Relaxed structures from a DFT study of interstitial H in amorphous In-Ga oxide (In:Ga = 3:1)

They can include metastable forms and reference structures, such as a clean host or a free molecule. Learned potentials proposed many of the starting structures, and made any amorphous part.

A periodic cell (Ga18HIn54O108, charge -1), relaxed in HSE06:
181
Lattice="13.3473 0 0 0 13.3473 0 0 0 13.3473" pbc="T T T"
In 10.17 4.424 0.001
In 8.597 12.191 0.14
O 3.632 4.907 0.249
In 7.929 7.126 0.273
O 10.337 0.228 0.402
Ga 5.504 5.261 0.439
O 7.325 0.628 0.62
In 3.832 2.734 0.743
O 5.833 3.499 0.845
In 10.46 9.812 0.832
O 4.346 0.677 0.917
O 1.881 1.629 0.86
In 0.406 11.096 0.927
O 7.11 11.038 1.095
In 1.937 5.885 1.17
O 9.354 6.005 1.216
O 0.061 6.885 1.333
In 3.077 9.257 1.289
In 0.112 2.573 1.532
O 11.56 3.919 1.455
O 6.225 6.609 1.472
O 8.956 8.601 1.72
In 7.461 2.476 1.768
O 9.633 11.554 1.922
O 5.035 9.467 2.049
O 12.037 10.074 2.129
In 2.638 0.209 2.217
O 3.107 7.264 2.237
O 3.281 11.456 2.239
O 1.314 9.585 2.302
Ga 10.495 13.295 2.279
O 11.89 1.379 2.506
O 1.046 4.417 2.452
O 0.801 12.401 2.543
Ga 9.577 7.106 2.71
O 3.638 3.069 2.785
In 12.487 5.362 2.826
In 8.074 10.32 2.844
In 13.004 8.323 2.913
O 9.133 1.093 2.954
O 8.535 3.858 2.971
O 11.318 7.078 3.131
In 5.516 7.609 3.122
In 5.101 11.376 3.186
In 10.411 2.809 3.282
O 1.215 1.783 3.422
O 6.483 1.856 3.534
O 6.953 11.932 3.696
O 11.443 12.476 3.735
O 4.051 0.329 3.845
Ga 4.721 2.094 3.88
O 6.898 8.979 3.948
Ga 11.438 10.677 3.883
In 1.885 10.981 3.87
In 13.174 0.359 3.976
Ga 7.591 5.105 3.985
O 5.808 5.615 4.072
O 8.461 6.736 4.099
O 11.905 3.889 4.177
O 0.416 6.734 4.223
In 2.447 7.239 4.22
O 9.732 10.009 4.233
In 2.095 3.508 4.253
In 7.646 0.373 4.463
O 12.804 9.652 4.616
O 4.302 7.883 4.845
O 3.895 11.085 4.947
O 2.04 9.199 5.101
O 2.643 5.415 5.203
O 1.451 12.566 5.169
O 4.132 3.114 5.363
O 10.13 2.225 5.532
O 7.878 4.475 5.674
In 7.487 8.093 5.697
O 8.953 12.697 5.693
Ga 3.988 9.457 5.827
Ga 9.367 10.928 5.78
O 12.487 0.879 5.889
In 4.721 5.302 5.886
In 3.795 13.039 5.941
O 0.771 3.562 6.096
Ga 0.484 9.206 6.125
Ga 8.562 2.891 6.154
In 12.027 3.098 6.152
In 0.435 5.734 6.188
O 7.3 1.555 6.333
O 11.04 11.253 6.396
O 5.934 12.398 6.419
In 10.678 0.142 6.616
O 11.741 5.32 6.55
O 5.761 9.406 6.563
H 6.323 13.216 6.748
O 6.261 6.731 6.764
O 8.368 9.828 6.841
In 0.547 12.678 6.994
O 0.42 7.664 7.098
In 4.66 2.144 7.218
O 8.958 7.005 7.179
O 0.345 10.538 7.349
Ga 10.72 6.434 7.51
O 5.534 4.137 7.582
In 7.611 5.32 7.596
O 3.367 9.295 7.6
O 3.837 6.317 7.791
In 6.61 10.906 7.787
O 8.69 3.458 7.944
O 2.584 12.293 7.969
O 0.989 1.087 8.093
In 5.101 8.075 8.093
O 11.221 8.174 8.121
O 0.929 5.22 8.204
In 11.813 10.664 8.238
O 12.148 12.739 8.224
O 11.867 2.645 8.284
In 1.21 3.182 8.327
O 9.645 0.711 8.397
In 7.723 1.452 8.498
In 9.067 8.733 8.554
O 3.143 2.308 8.784
Ga 2.311 6.215 8.817
Ga 3.225 10.723 8.764
O 5.747 1.334 8.911
O 6.997 8.858 9.035
O 10.372 5.495 9.122
O 4.996 11.082 9.143
O 7.438 12.425 9.055
Ga 2.397 0.401 9.181
In 13.099 7.955 9.155
In 10.322 3.397 9.442
In 4.977 5.201 9.364
O 10.015 10.615 9.368
In 12.656 0.96 9.513
O 7.085 5.857 9.591
O 1.671 7.606 9.766
In 9.473 12.573 9.881
O 2.994 4.958 10.016
O 12.651 9.882 10.108
O 4.691 7.494 10.155
O 0.451 2.67 10.307
O 2.433 10.24 10.327
In 5.673 12.661 10.319
O 8.478 2.715 10.395
O 3.638 0.203 10.542
In 4.525 2.164 10.54
O 9.511 8.051 10.476
O 0.965 13.167 10.472
Ga 10.481 6.48 10.686
In 6.717 7.663 10.74
O 11.166 0.249 10.807
O 5.589 3.882 10.82
O 12.286 6.909 10.844
In 7.566 4.476 11.23
In 10.797 9.613 11.18
In 2.876 8.378 11.287
In 0.844 11.13 11.337
O 11.154 3.637 11.498
O 8.419 13.001 11.566
O 5.999 1.085 11.674
Ga 12.859 3.101 11.826
O 9.306 5.658 11.849
In 2.298 4.578 11.856
O 3.07 2.563 12.037
In 8.073 1.557 12.105
In 1.812 0.744 12.267
O 5.602 11.831 12.289
O 6.576 5.923 12.376
O 7.179 8.651 12.445
O 1.859 6.682 12.459
O 9.653 10.667 12.495
Ga 11.707 0.026 12.557
In 13.259 7.624 12.663
O 12.448 11.666 12.694
O 12.948 1.448 12.783
O 1.048 9.423 12.754
O 0.586 4.106 12.936
O 11.396 8.507 12.87
O 4.035 9.007 12.851
O 1.775 12.153 13.013
Ga 5.674 0.065 13.236
O 8.463 3.219 13.26
In 5.818 9.988 13.284
